Relaxed structures from a DFT study of the reaction H2* → 2 H* on Si-terminated tetragonal MoSi2(112) precovered with 16.9 Si per nm²

They can include metastable forms and reference structures, such as a clean host or a free molecule. Learned potentials proposed many of the starting structures, and made any amorphous part.

A slab (Mo24Si81), relaxed in rev-vdW-DF2 with the first 48 atoms held:
105
Lattice="12.8556 0 0 -3.222 9.6417 0 0 0 27.5" pbc="T T F"
Si 3.178 3.18 6
Si 9.606 3.18 6
Si -0.039 6.394 6
Si 6.389 6.394 6
Si 3.172 9.608 6
Si 9.6 9.608 6
Si 5.609 2.397 6.673
Si 12.036 2.397 6.673
Si 2.392 5.611 6.673
Si 8.82 5.611 6.673
Si -0.825 8.825 6.673
Si 5.603 8.825 6.673
Mo 1.581 1.583 7.321
Mo 8.009 1.583 7.321
Mo 4.793 4.797 7.321
Mo 11.22 4.797 7.321
Mo 1.576 8.011 7.321
Mo 8.004 8.011 7.321
Si 3.982 0.769 7.968
Si 10.41 0.769 7.968
Si 0.765 3.983 7.968
Si 7.193 3.983 7.968
Si 3.977 7.197 7.968
Si 10.404 7.197 7.968
Si 3.196 3.199 8.641
Si 9.624 3.199 8.641
Si -0.02 6.413 8.641
Si 6.407 6.413 8.641
Si 3.191 9.627 8.641
Si 9.619 9.627 8.641
Mo 5.597 2.385 9.289
Mo 12.024 2.385 9.289
Mo 2.38 5.599 9.289
Mo 8.808 5.599 9.289
Mo -0.836 8.813 9.289
Mo 5.591 8.813 9.289
Si 1.57 1.571 9.937
Si 7.997 1.571 9.937
Si 4.781 4.785 9.937
Si 11.209 4.785 9.937
Si 1.564 7.999 9.937
Si 7.992 7.999 9.937
Si 4 0.787 10.609
Si 10.428 0.787 10.609
Si 0.784 4.001 10.609
Si 7.212 4.001 10.609
Si 3.995 7.215 10.609
Si 10.423 7.215 10.609
Mo 3.184 3.183 11.292
Mo 9.602 3.18 11.285
Mo -0.008 6.389 11.304
Mo 6.411 6.423 11.294
Mo 3.162 9.626 11.271
Mo 9.618 9.632 11.263
Si 5.578 2.41 11.887
Si 12.023 2.415 11.897
Si 2.38 5.606 11.922
Si -0.808 8.784 11.909
Si 5.593 8.823 11.924
Si 8.84 5.58 11.992
Si 1.632 7.972 12.53
Si 8.019 8.083 12.473
Si 1.591 1.595 12.564
Si 7.992 1.599 12.604
Si 4.784 4.824 12.619
Si 11.163 4.782 12.738
Mo 10.402 0.854 13.218
Mo 7.116 3.982 13.211
Mo -2.358 7.247 13.189
Mo 4.015 7.248 13.184
Mo 4.058 0.735 13.308
Mo 0.817 3.958 13.282
Si 6.72 6.409 13.784
Si 3.184 9.549 13.78
Si 9.486 9.575 13.811
Si 3.217 3.146 13.855
Si 9.453 3.197 13.874
Si 0.038 6.383 13.898
Si 11.646 2.913 14.547
Si 2.9 5.375 14.543
Si -1.181 9.347 14.462
Si 5.963 2.158 14.62
Si 5.402 9.452 14.665
Si 8.725 7.348 14.979
Si 1.109 8.342 15.075
Si 1.214 2.528 15.443
Si 6.029 4.651 15.486
Si 11.098 0.079 15.595
Si 5.303 6.948 15.605
Si -1.706 6.548 15.669
Si 3.436 1.577 15.788
Si 8.211 3.842 15.887
Si 0.502 4.893 15.984
Si 3.109 7.603 16.22
Si -0.85 8.622 16.652
Si -0.28 1.316 16.948
Si 6.875 2.102 16.864
Si 11.623 3.506 16.916
Si 2.636 5.337 16.948
Si 4.464 9.525 16.903
Si 4.705 3.282 16.952
Si 9.815 5.134 17.047
Si 6.573 8.351 17.043
Si 8.843 7.353 17.417
Si -2.554 9.14 18.276
